Relaxed point defects in Ca2Al2O5 (Ima2)

Each is one defect in a periodic cell, named by the atoms that it adds and removes. Nearby atoms may have rearranged, and its site needn't be the most stable one. Unless it was free, the lattice is the bulk crystal's, which may come from another functional.

One interstitial F atom (Al20Ca20FO50, charge -1), loosely relaxed in r2SCAN:
91
Lattice="-7.1868 2.702 7.8418 7.1868 2.702 7.8418 -7.1868 8.1059 -2.6139" pbc="T T T"
O -2.045 3.047 -0.152
Al -7.224 8.108 -0.053
O -5.173 8.394 -0.099
O -0.188 1.364 1.262
O -7.087 6.783 1.257
O -3.596 7.31 1.965
O -5.224 5.184 2.414
O -1.969 5.184 2.412
Ca -1.625 2.867 2.621
Ca -8.75 8.032 2.618
Ca -5.636 8.193 2.567
Ca -1.556 8.195 2.568
Al -3.596 5.7 2.848
F -3.595 3.632 3.724
O -0.186 1.344 3.868
O 0.118 4.067 3.874
O -7.037 6.74 3.88
O -0.157 6.737 3.88
O -7.232 9.445 3.884
O -10.783 10.086 4.542
O -3.595 6.135 4.589
O 2.036 2.376 5.022
O -9.217 7.831 5.073
O -5.148 8.393 5.141
O -2.043 8.39 5.142
Al 0.02 2.692 5.192
Ca -5.655 5.238 5.242
Ca -1.537 5.235 5.243
Ca -8.731 5.557 5.181
Ca 1.541 5.556 5.179
Al -7.141 8.103 5.177
Al -0.051 8.102 5.176
Ca -5.611 10.671 5.231
Ca -1.582 10.668 5.231
Al -3.597 2.437 5.35
O -5.308 2.93 5.354
O -1.884 2.927 5.354
Al 3.591 3.09 5.365
Al -10.783 8.545 5.402
Al -3.597 7.674 5.453
O -7.433 4.049 6.5
O 0.241 4.049 6.5
O -7.04 6.762 6.487
O -0.151 6.762 6.487
O -7.326 9.443 6.487
O 0.134 9.443 6.487
O 3.592 3.448 7.103
O -3.595 7.337 7.209
O -10.783 8.864 7.161
O -5.166 5.083 7.716
O -2.026 5.083 7.714
O 2.042 5.752 7.688
O -5.153 10.465 7.712
O -2.04 10.466 7.71
O -9.205 11.094 7.743
Ca -5.662 2.806 7.774
Ca -1.53 2.806 7.774
Al -7.25 5.404 7.792
Al 0.058 5.403 7.792
Ca -8.73 8.016 7.815
Ca 1.538 8.017 7.816
Ca -5.645 8.213 7.837
Ca -1.546 8.215 7.838
Al -7.155 10.81 7.789
Al 3.591 4.999 7.966
Al -3.596 11.189 8.011
Al -3.596 5.775 8.055
Al -10.783 10.399 8.061
O 0.181 4.066 9.104
O -7.047 6.738 9.098
O -0.145 6.738 9.097
O -7.292 9.485 9.099
O 3.592 4.543 9.656
O -3.596 11.662 9.726
O -3.594 6.131 9.808
O -5.155 8.419 10.336
O -2.036 8.418 10.335
Ca -5.68 5.261 10.423
Ca -1.511 5.26 10.425
Al -7.21 8.115 10.396
Al 0.018 8.116 10.396
Ca 1.621 5.568 10.462
Ca -5.63 10.735 10.461
Al -3.596 7.699 10.649
O 0.181 4.047 11.709
O -0.124 6.77 11.715
O -7.146 12.147 11.727
O -3.594 7.373 12.402
O -2.041 5.079 12.864
O -5.163 10.532 12.917
Al -0.026 5.393 13.034

One interstitial F atom (Al20Ca20FO50, charge +1), loosely relaxed in r2SCAN:
91
Lattice="-7.1868 2.702 7.8418 7.1868 2.702 7.8418 -7.1868 8.1059 -2.6139" pbc="T T T"
O -2.011 3.004 -0.174
O -5.169 8.397 -0.238
Al -7.152 8.108 -0.083
O -0.158 1.379 1.239
O -6.998 6.777 1.232
O -3.6 7.362 1.92
O -5.144 5.105 2.461
O -2.03 5.118 2.457
Al -7.108 5.409 2.522
Ca -8.716 7.964 2.536
Ca -1.563 2.835 2.554
Ca -5.644 8.255 2.592
Al -3.59 5.826 2.789
O 0.1 4.079 3.834
O -0.135 6.748 3.836
O -7.036 6.754 3.838
O -7.408 9.477 3.849
O -0.087 1.367 3.862
O 2.764 1.986 4.448
O -10.771 10.057 4.537
O -3.597 6.173 4.55
O -2.057 3.024 5.039
O -2.008 8.416 5.049
O -5.153 8.455 5.034
O -5.141 3.024 5.072
O -9.208 7.782 5.075
Al -7.224 8.128 5.14
Al 0.052 8.099 5.14
Al -0.172 2.728 5.161
Ca -5.637 5.299 5.162
Ca -1.542 5.327 5.155
Ca -8.671 5.534 5.195
Ca 1.53 5.475 5.205
Ca -5.643 10.711 5.215
Ca -1.486 10.67 5.176
Al -3.598 2.285 5.403
O 1.813 2.767 5.37
Al 3.747 3.129 5.42
Al -3.589 7.756 5.368
Al -10.77 8.497 5.395
O -7.248 4.073 6.48
O 0.053 4.051 6.481
O -7.018 6.786 6.456
O -0.14 6.764 6.458
O 0.163 9.435 6.459
O -7.34 9.462 6.469
O -3.587 7.411 7.14
O -10.765 8.87 7.142
O 3.658 3.413 7.171
O 2.035 5.65 7.666
O -5.151 10.508 7.687
O -1.992 10.521 7.723
O -9.235 11.164 7.711
Ca -5.615 2.844 7.817
O -5.137 5.15 7.797
O -2.025 5.143 7.767
Al -7.218 5.423 7.762
Al 0.009 5.414 7.773
Ca -8.745 7.993 7.789
Ca 1.579 7.96 7.775
Ca -5.661 8.251 7.784
Ca -1.505 8.258 7.773
Al -7.167 10.821 7.777
Ca -1.563 2.838 7.861
Al -3.578 5.835 7.875
Al 3.619 4.981 8.005
Al -10.796 10.424 8.016
Al -3.577 11.2 8.016
O 0.147 4.079 9.091
O -7.069 6.761 9.066
O -0.116 6.753 9.07
O -7.336 9.481 9.075
F -3.566 6.241 9.735
O 3.604 4.645 9.758
O -3.591 11.54 9.772
O -2.011 8.382 10.242
Ca -5.698 5.279 10.341
O -5.147 8.359 10.26
Ca 1.575 5.532 10.414
Al -7.249 8.112 10.371
Ca -5.639 10.659 10.407
Ca -8.728 10.98 10.406
Ca -1.463 5.295 10.451
Al -3.573 7.854 10.694
O 0.185 4.047 11.694
O -0.098 6.794 11.685
O -6.964 12.168 11.7
O -3.545 7.372 12.375
O -5.134 10.458 12.918
O -1.846 5.201 12.985
Al 0.071 5.419 13.01

One interstitial F atom (Al20Ca20FO50, atomic moments summing to 0.9 μB), loosely relaxed in r2SCAN:
91
Lattice="-7.1868 2.702 7.8418 7.1868 2.702 7.8418 -7.1868 8.1059 -2.6139" pbc="T T T"
O -2.032 3.019 -0.162
O -5.27 8.368 -0.158
Al -7.209 8.118 -0.075
Ca -5.591 5.35 -0.029
O -0.172 1.39 1.246
O -7.05 6.779 1.248
O -3.593 7.364 2.002
O -5.167 5.118 2.492
O -2.024 5.12 2.492
Ca -1.554 2.845 2.559
Ca -8.732 7.992 2.563
Ca -5.668 8.266 2.598
Al -3.595 5.814 2.821
O -0.157 1.362 3.86
O 0.154 4.084 3.855
O -7.081 6.753 3.857
O -0.103 6.75 3.858
O -7.435 9.468 3.872
O -10.78 10.071 4.529
O -3.592 6.126 4.591
O -5.146 3.034 5.05
O -2.037 3.031 5.047
O -5.159 8.42 5.021
O -2.026 8.417 5.018
O -9.24 7.779 5.15
Ca -5.645 10.699 5.136
Ca -1.539 10.698 5.134
Al -0.067 2.721 5.18
Al 3.597 2.919 5.226
Ca -5.675 5.305 5.152
Ca -1.51 5.302 5.155
Al -7.248 8.104 5.161
Al 0.058 8.102 5.161
O 1.848 2.498 5.277
Ca 1.573 5.464 5.258
Al -3.592 2.316 5.398
Al -3.593 7.732 5.358
Al -10.779 8.557 5.469
O -7.243 4.072 6.495
O 0.061 4.07 6.495
O -7.026 6.774 6.472
O -0.159 6.774 6.474
O -7.309 9.446 6.465
O 0.119 9.445 6.465
O 3.596 3.448 7.057
O -3.592 7.409 7.124
O -10.779 9.031 7.187
O 2.032 5.72 7.686
O -5.162 10.516 7.703
O -2.024 10.515 7.707
O -9.106 11.074 7.689
O -5.147 5.129 7.781
O -2.041 5.125 7.766
Al -7.19 5.433 7.788
Al 0.002 5.431 7.788
Al -3.592 5.828 7.845
Ca -8.781 8.052 7.818
Ca -5.676 8.26 7.777
Ca -1.511 8.258 7.78
Al -7.166 10.818 7.769
Ca -5.633 2.836 7.858
Ca -1.553 2.836 7.856
Al 3.594 4.972 7.973
Al -3.593 11.217 8.011
Al -10.782 10.687 8.151
O 0.167 4.09 9.09
O -7.039 6.763 9.088
O -0.151 6.759 9.09
O -7.323 9.482 9.094
F -3.586 6.335 9.625
O 3.595 4.645 9.735
O -3.593 11.567 9.765
O -5.152 8.419 10.256
O -2.035 8.426 10.255
Ca 1.557 5.545 10.399
Al -7.192 8.118 10.384
Al 0.01 8.119 10.382
Ca -5.641 10.693 10.404
Ca -8.703 10.968 10.439
Ca -5.646 5.268 10.459
Ca -1.54 5.27 10.471
Al -3.592 7.858 10.662
O -3.597 4.429 11.586
O 0.161 4.065 11.7
O -0.15 6.789 11.698
O -6.935 12.169 11.714
O -3.592 7.258 12.288
Al 0.072 5.423 13.024
O -5.131 10.479 12.995
O -1.842 5.201 13.12
Ca -1.572 8.167 13.097
